Relaxed surfaces of Cs2NaRhF6 (Fm-3m)

Miller indices refer to the conventional cell with roughly a = 8.9 Å. A slab's termination, or an adsorbate's site, needn't be the most stable one. Unless it was free, the lattice is the bulk crystal's, which may come from another functional.

A (111) slab (8 Cs, 24 F, 4 Na and 4 Rh atoms), relaxed in r2SCAN:
40
Lattice="6.1703 0 0 0 10.6873 0 0 0 26.456" pbc="T T F"
Na 0 0.001 8.675
Cs 0 3.762 9.383
F 1.688 0.938 9.472
F 4.482 0.938 9.472
F 3.085 3.336 9.514
Cs 3.085 8.732 9.52
F 1.373 6.376 9.623
F 4.797 6.376 9.623
F 0 8.795 9.59
Rh 3.085 1.746 10.646
Rh 0 7.173 10.774
F 3.085 0.085 11.817
F 1.655 2.567 11.786
F 4.516 2.567 11.786
Cs 3.085 5.328 11.87
F 0 5.521 11.896
F 1.44 7.999 11.928
F 4.73 7.999 11.928
Cs 0 0.003 12.092
Na 0 3.586 13.183
Na 3.085 8.883 13.273
Cs 3.085 1.778 14.364
F 1.645 4.469 14.528
F 4.525 4.469 14.528
F 0 1.696 14.639
F 3.085 6.948 14.56
Cs 0 7.14 14.586
F 1.431 9.901 14.67
F 4.74 9.901 14.67
Rh 3.085 5.296 15.682
Rh 0 0.035 15.81
F 1.712 6.093 16.833
F 4.458 6.093 16.833
Cs 0 3.737 16.936
F 3.085 3.674 16.866
F 0 9.132 16.942
F 1.397 0.843 16.984
F 4.774 0.843 16.984
Cs 3.085 8.706 17.073
Na 3.085 1.781 17.781

A (111) slab with H added as an adsorbate (8 Cs, 24 F, 1 H, 4 Na and 4 Rh atoms, net moment 1 μB), relaxed in r2SCAN with the first 21 atoms held:
41
Lattice="6.1703 0 0 0 10.6873 0 0 0 26.456" pbc="T T F"
Na 0 0.001 7.425
Cs 0 3.762 8.133
F 1.688 0.938 8.222
F 4.482 0.938 8.222
F 3.085 3.336 8.264
Cs 3.085 8.732 8.27
F 0 8.795 8.34
F 1.373 6.376 8.373
F 4.797 6.376 8.373
Rh 3.085 1.746 9.396
Rh 0 7.173 9.524
F 1.655 2.567 10.536
F 4.516 2.567 10.536
F 3.085 0.085 10.567
Cs 3.085 5.328 10.62
F 0 5.521 10.646
F 1.44 7.999 10.678
F 4.73 7.999 10.678
Cs 0 0.003 10.842
Na 0 3.586 11.933
Na 3.085 8.883 12.023
Cs 3.08 1.833 13.125
F 1.541 4.426 13.246
F 4.585 4.519 13.295
Cs 0.067 7.109 13.3
F 6.165 1.673 13.402
F 3.162 7.04 13.392
F 1.439 9.898 13.423
F 4.754 9.891 13.431
Rh 3.161 5.325 14.486
Rh 0.01 0.02 14.567
Cs 0.056 3.671 15.633
F 1.421 0.843 15.734
F 4.777 0.828 15.741
F 3.189 3.673 15.685
F 1.761 6.109 15.749
F 0.013 9.095 15.681
Cs 3.096 8.826 15.842
Na 3.108 1.784 16.605
H 2.432 6.129 17.019
F 2.955 6.256 17.83

A (111) slab with H added as an adsorbate (8 Cs, 24 F, 1 H, 4 Na and 4 Rh atoms, net moment 1 μB), relaxed in r2SCAN with the first 21 atoms held:
41
Lattice="6.1703 0 0 0 10.6873 0 0 0 26.456" pbc="T T F"
Na 0 0.001 7.425
Cs 0 3.762 8.133
F 1.688 0.938 8.222
F 4.482 0.938 8.222
F 3.085 3.336 8.264
Cs 3.085 8.732 8.27
F 0 8.795 8.34
F 1.373 6.376 8.373
F 4.797 6.376 8.373
Rh 3.085 1.746 9.396
Rh 0 7.173 9.524
F 1.655 2.567 10.536
F 4.516 2.567 10.536
F 3.085 0.085 10.567
Cs 3.085 5.328 10.62
F 0 5.521 10.646
F 1.44 7.999 10.678
F 4.73 7.999 10.678
Cs 0 0.003 10.842
Na 0 3.586 11.933
Na 3.085 8.883 12.023
Cs 3.082 1.717 13.127
Cs 0.003 7.125 13.235
F 6.168 1.815 13.275
F 1.713 4.519 13.298
F 4.543 4.525 13.309
F 3.098 6.967 13.384
F 1.402 9.817 13.429
F 4.657 9.773 13.456
Rh 3.104 5.304 14.476
Rh 6.101 10.634 14.608
Cs 0.014 3.552 15.606
F 3.1 3.652 15.612
F 1.685 6.049 15.608
F 4.512 6.068 15.707
Cs 2.799 8.779 15.827
F 4.673 0.683 15.853
F 1.343 0.752 15.856
H 5.307 7.176 16.177
F 5.748 7.997 16.463
Na 3.039 1.763 16.565

A (111) slab with H added as an adsorbate (8 Cs, 24 F, 1 H, 4 Na and 4 Rh atoms, net moment 1 μB), relaxed in r2SCAN with the first 21 atoms held:
41
Lattice="6.1703 0 0 0 10.6873 0 0 0 26.456" pbc="T T F"
Na 0 0.001 7.425
Cs 0 3.762 8.133
F 1.688 0.938 8.222
F 4.482 0.938 8.222
F 3.085 3.336 8.264
Cs 3.085 8.732 8.27
F 0 8.795 8.34
F 1.373 6.376 8.373
F 4.797 6.376 8.373
Rh 3.085 1.746 9.396
Rh 0 7.173 9.524
F 1.655 2.567 10.536
F 4.516 2.567 10.536
F 3.085 0.085 10.567
Cs 3.085 5.328 10.62
F 0 5.521 10.646
F 1.44 7.999 10.678
F 4.73 7.999 10.678
Cs 0 0.003 10.842
Na 0 3.586 11.933
Na 3.085 8.883 12.023
Cs 3.128 1.752 13.094
F 6.166 1.728 13.278
F 1.624 4.477 13.294
F 4.5 4.454 13.297
F 3.097 6.921 13.323
Cs 0.013 7.191 13.313
F 4.64 9.794 13.405
F 1.502 9.949 13.523
Rh 3.062 5.28 14.448
Rh 0.048 0.188 14.591
F 3.004 3.634 15.627
F 1.703 6.13 15.584
F 4.458 6.071 15.593
F 4.781 1.054 15.74
Cs 6.132 3.784 15.706
Cs 3.311 8.702 15.794
F 0.269 9.52 16.148
Na 3.035 1.767 16.675
H 0.921 10.315 16.86
F 1.555 0.318 17.352

A (111) slab (8 Cs, 24 F, 4 Na and 4 Rh atoms), relaxed in RPBE:
40
Lattice="6.4739 0 0 0 11.2132 0 0 0 26.9519" pbc="T T F"
Na 0 0.026 8.902
Cs 0 4.043 9.355
F 1.81 1.002 9.515
F 4.664 1.002 9.515
Cs 3.237 9.121 9.548
F 3.237 3.458 9.577
F 1.403 6.748 9.743
F 5.071 6.748 9.743
F 0 9.23 9.725
Rh 3.237 1.826 10.72
Rh 0 7.558 10.92
F 3.237 0.128 11.923
F 1.778 2.657 11.895
F 4.696 2.657 11.895
Cs 3.237 5.574 11.998
F 0 5.86 12.052
F 1.471 8.394 12.105
F 5.003 8.394 12.105
Cs 0 0.009 12.38
Na 0 3.82 13.452
Na 3.237 9.262 13.5
Cs 3.237 1.86 14.572
F 1.766 4.688 14.846
F 4.708 4.688 14.846
F 3.237 7.222 14.9
F 0 1.74 15.029
Cs 0 7.508 14.954
F 1.459 10.425 15.057
F 5.015 10.425 15.057
Rh 3.237 5.524 16.032
Rh 0 0.043 16.232
F 3.237 3.852 17.227
F 1.834 6.334 17.209
F 4.64 6.334 17.209
F 1.427 0.866 17.437
F 5.047 0.866 17.437
Cs 0 3.961 17.404
F 0 9.624 17.375
Cs 3.237 9.039 17.597
Na 3.237 1.843 18.05

A (111) slab with H added as an adsorbate (8 Cs, 24 F, 1 H, 4 Na and 4 Rh atoms, net moment 1 μB), relaxed in RPBE with the first 29 atoms held:
41
Lattice="6.4739 0 0 0 11.2132 0 0 0 26.9519" pbc="T T F"
Na 0 0.026 7.652
Cs 0 4.043 8.105
F 1.81 1.002 8.265
F 4.664 1.002 8.265
F 3.237 3.458 8.327
Cs 3.237 9.121 8.298
F 1.403 6.748 8.493
F 5.071 6.748 8.493
F 0 9.23 8.475
Rh 3.237 1.826 9.47
Rh 0 7.558 9.67
F 1.778 2.657 10.645
F 4.696 2.657 10.645
F 3.237 0.128 10.673
Cs 3.237 5.574 10.748
F 0 5.86 10.802
F 1.471 8.394 10.855
F 5.003 8.394 10.855
Cs 0 0.009 11.13
Na 0 3.82 12.202
Na 3.237 9.262 12.25
Cs 3.237 1.86 13.322
F 1.766 4.688 13.596
F 4.708 4.688 13.596
F 3.237 7.222 13.65
Cs 0 7.508 13.704
F 0 1.74 13.779
F 1.459 10.425 13.807
F 5.015 10.425 13.807
Rh 3.357 5.563 14.881
Rh 0.001 0.049 14.973
Cs 0.118 3.903 16.061
F 6.466 9.616 16.106
F 1.455 0.898 16.157
F 5.039 0.869 16.169
F 3.479 3.927 16.176
F 1.979 6.41 16.205
Cs 3.198 9.278 16.379
Na 3.272 1.896 16.893
H 2.463 6.498 17.596
F 2.809 6.695 18.495

A (111) slab with H added as an adsorbate (8 Cs, 24 F, 1 H, 4 Na and 4 Rh atoms, net moment 1 μB), relaxed in RPBE with the first 29 atoms held:
41
Lattice="6.4739 0 0 0 11.2132 0 0 0 26.9519" pbc="T T F"
Na 0 0.026 7.652
Cs 0 4.043 8.105
F 1.81 1.002 8.265
F 4.664 1.002 8.265
F 3.237 3.458 8.327
Cs 3.237 9.121 8.298
F 1.403 6.748 8.493
F 5.071 6.748 8.493
F 0 9.23 8.475
Rh 3.237 1.826 9.47
Rh 0 7.558 9.67
F 1.778 2.657 10.645
F 4.696 2.657 10.645
F 3.237 0.128 10.673
Cs 3.237 5.574 10.748
F 0 5.86 10.802
F 1.471 8.394 10.855
F 5.003 8.394 10.855
Cs 0 0.009 11.13
Na 0 3.82 12.202
Na 3.237 9.262 12.25
Cs 3.237 1.86 13.322
F 1.766 4.688 13.596
F 4.708 4.688 13.596
F 3.237 7.222 13.65
Cs 0 7.508 13.704
F 0 1.74 13.779
F 1.459 10.425 13.807
F 5.015 10.425 13.807
Rh 3.231 5.517 14.777
Rh 0.158 0.196 15.091
F 1.847 6.368 15.949
F 3.189 3.812 15.965
F 4.654 6.318 15.955
Cs 0.01 4.038 16.217
Cs 3.591 9.048 16.283
F 5.322 1.154 16.388
F 0.568 10.075 16.716
Na 3.381 1.865 17.044
H 1.269 10.883 17.404
F 1.955 0.336 17.89

A (111) slab (12 Cs, 36 F, 6 Na and 6 Rh atoms), relaxed in r2SCAN+rVV10:
60
Lattice="6.118 0 0 0 10.5966 0 0 0 31.3659" pbc="T T F"
Na 0 0.007 8.618
Cs 0 3.703 9.387
F 1.668 0.937 9.463
F 4.45 0.937 9.463
F 3.059 3.334 9.513
F 0 8.712 9.532
Cs 3.059 8.668 9.498
F 1.374 6.302 9.577
F 4.744 6.302 9.577
Rh 3.059 1.744 10.644
Rh 0 7.098 10.721
F 3.059 0.083 11.802
F 1.634 2.562 11.787
F 4.484 2.562 11.787
Cs 3.059 5.286 11.853
F 0 5.452 11.855
F 1.436 7.924 11.875
F 4.682 7.924 11.875
Cs 0 0.006 12.009
Na 0 3.545 13.176
Na 3.059 8.824 13.218
Cs 3.059 1.777 14.403
Cs 0 7.056 14.437
F 0 1.633 14.529
F 1.651 4.483 14.52
F 4.467 4.483 14.52
F 3.059 6.931 14.537
F 1.419 9.782 14.542
F 4.699 9.782 14.542
Rh 0 0 15.683
Rh 3.059 5.298 15.683
F 1.419 0.815 16.824
F 4.699 0.815 16.824
F 3.059 3.665 16.829
F 1.651 6.114 16.846
F 4.467 6.114 16.846
F 0 8.964 16.837
Cs 0 3.541 16.929
Cs 3.059 8.82 16.963
Na 3.059 1.773 18.148
Na 0 7.051 18.19
Cs 0 10.59 19.357
F 1.436 2.673 19.491
F 4.682 2.673 19.491
F 0 5.145 19.511
Cs 3.059 5.311 19.513
F 1.634 8.035 19.579
F 4.484 8.035 19.579
F 3.059 10.514 19.564
Rh 0 3.499 20.645
Rh 3.059 8.853 20.722
F 0 1.885 21.834
F 1.374 4.295 21.789
F 4.744 4.295 21.789
Cs 3.059 1.929 21.867
F 3.059 7.263 21.853
F 1.668 9.66 21.903
F 4.45 9.66 21.903
Cs 0 6.893 21.979
Na 0 10.589 22.748

A (100) slab (6 Cs, 18 F, 3 Na and 3 Rh atoms), relaxed in r2SCAN+rVV10:
30
Lattice="6.118 0 0 0 6.118 0 0 0 29.3582" pbc="T T F"
Cs 3.059 0 8.252
F 3.059 3.059 8.329
F 1.671 1.604 10.289
F 4.447 1.604 10.289
Rh 3.059 3.059 10.294
F 1.671 4.514 10.289
F 4.447 4.514 10.289
Na 0 0 10.504
F 3.059 3.059 12.32
Cs 0 3.059 12.438
Cs 3.059 0 12.531
F 0 0 12.691
Rh 0 0 14.679
F 1.404 1.419 14.679
F 4.714 1.419 14.679
Na 3.059 3.059 14.679
F 1.404 4.699 14.679
F 4.714 4.699 14.679
F 0 0 16.667
Cs 3.059 0 16.827
Cs 0 3.059 16.92
F 3.059 3.059 17.038
Na 0 0 18.854
F 1.671 1.604 19.069
F 4.447 1.604 19.069
Rh 3.059 3.059 19.064
F 1.671 4.514 19.069
F 4.447 4.514 19.069
F 3.059 3.059 21.029
Cs 3.059 0 21.107

A (110) slab (8 Cs, 24 F, 4 Na and 4 Rh atoms), relaxed in r2SCAN+rVV10:
40
Lattice="6.118 0 0 0 8.6521 0 0 0 28.3821" pbc="T T F"
F 1.666 0 8.306
F 4.452 0 8.306
Cs 0 2.025 9.462
Cs 0 6.627 9.462
Rh 3.059 0 9.662
F 3.059 2.027 9.655
F 3.059 6.625 9.655
Na 3.059 4.326 9.841
F 1.594 0 11.076
F 4.523 0 11.076
F 1.375 4.326 11.175
F 4.743 4.326 11.175
F 0 2.332 12.607
Rh 0 4.326 12.615
F 0 6.32 12.607
Na 0 0 12.682
Cs 3.059 2.127 12.678
Cs 3.059 6.525 12.678
F 1.408 4.326 14.03
F 4.71 4.326 14.03
F 1.651 0 14.352
F 4.467 0 14.352
Cs 0 2.199 15.704
Na 3.059 4.326 15.7
Cs 0 6.453 15.704
Rh 3.059 0 15.768
F 3.059 1.994 15.775
F 3.059 6.658 15.775
F 1.684 0 17.207
F 4.434 0 17.207
F 1.465 4.326 17.306
F 4.653 4.326 17.306
Na 0 0 18.541
F 0 2.299 18.727
Rh 0 4.326 18.72
F 0 6.353 18.727
Cs 3.059 2.301 18.92
Cs 3.059 6.351 18.92
F 1.393 4.326 20.076
F 4.725 4.326 20.076

A (111) slab (20 Cs, 60 F, 10 Na and 10 Rh atoms), relaxed in r2SCAN+rVV10 with the first 38 atoms held:
100
Lattice="6.118 0 0 0 10.5966 0 0 0 41.3565" pbc="T T F"
F 1.413 0.816 16.836
F 4.705 0.816 16.836
F 3.059 3.667 16.836
F 1.646 6.114 16.836
F 4.472 6.114 16.836
F 0 8.966 16.836
Cs 0 3.532 16.932
Cs 3.059 8.831 16.932
Na 3.059 1.766 18.181
Na 0 7.064 18.181
Cs 0 0 19.429
Cs 3.059 5.298 19.429
F 1.413 2.717 19.525
F 4.705 2.717 19.525
F 0 5.163 19.525
F 1.646 8.015 19.525
F 4.472 8.015 19.525
F 3.059 10.462 19.525
Rh 0 3.532 20.678
Rh 3.059 8.831 20.678
F 0 1.901 21.832
F 1.413 4.348 21.832
F 4.705 4.348 21.832
F 3.059 7.199 21.832
F 1.646 9.646 21.832
F 4.472 9.646 21.832
Cs 3.059 1.766 21.927
Cs 0 7.064 21.927
Na 0 0 23.176
Na 3.059 5.298 23.176
Cs 0 3.532 24.425
Cs 3.059 8.831 24.425
F 1.646 0.951 24.52
F 4.472 0.951 24.52
F 3.059 3.397 24.52
F 1.413 6.249 24.52
F 4.705 6.249 24.52
F 0 8.696 24.52
Na 0 0.002 8.618
Cs 0 3.698 9.381
F 1.668 0.93 9.462
F 4.45 0.93 9.462
F 3.059 3.328 9.512
F 0 8.705 9.529
Cs 3.059 8.66 9.492
F 1.375 6.294 9.574
F 4.743 6.294 9.574
Rh 3.059 1.738 10.644
Rh 0 7.092 10.719
F 3.059 0.077 11.802
F 1.634 2.557 11.787
F 4.484 2.557 11.787
Cs 3.059 5.28 11.851
F 0 5.446 11.853
F 1.436 7.919 11.871
F 4.682 7.919 11.871
Cs 0 0.003 12.011
Na 0 3.538 13.171
Na 3.059 8.825 13.21
Cs 3.059 1.772 14.411
Cs 0 7.057 14.434
F 0 1.637 14.535
F 1.651 4.478 14.521
F 4.467 4.478 14.521
F 3.059 6.922 14.525
F 1.416 9.785 14.54
F 4.702 9.785 14.54
Rh 0 0.002 15.689
Rh 3.059 5.296 15.678
Rh 3.059 1.768 25.678
Rh 0 7.063 25.667
F 3.059 0.142 26.832
F 1.651 2.586 26.835
F 4.467 2.586 26.835
F 0 5.428 26.821
F 1.416 7.876 26.816
F 4.702 7.876 26.816
Cs 0 0.008 26.923
Cs 3.059 5.292 26.946
Na 3.059 8.836 28.147
Na 0 3.526 28.185
Cs 0 7.061 29.345
F 0 1.618 29.504
Cs 3.059 1.785 29.505
F 1.436 9.742 29.486
F 4.682 9.742 29.486
F 1.634 4.508 29.57
F 4.484 4.508 29.57
F 3.059 6.987 29.555
Rh 0 10.569 30.638
Rh 3.059 5.327 30.713
F 1.375 0.77 31.782
F 4.743 0.77 31.782
F 3.059 3.737 31.845
F 0 8.956 31.828
F 1.668 6.134 31.895
F 4.45 6.134 31.895
Cs 3.059 9.001 31.865
Cs 0 3.367 31.976
Na 0 7.063 32.739
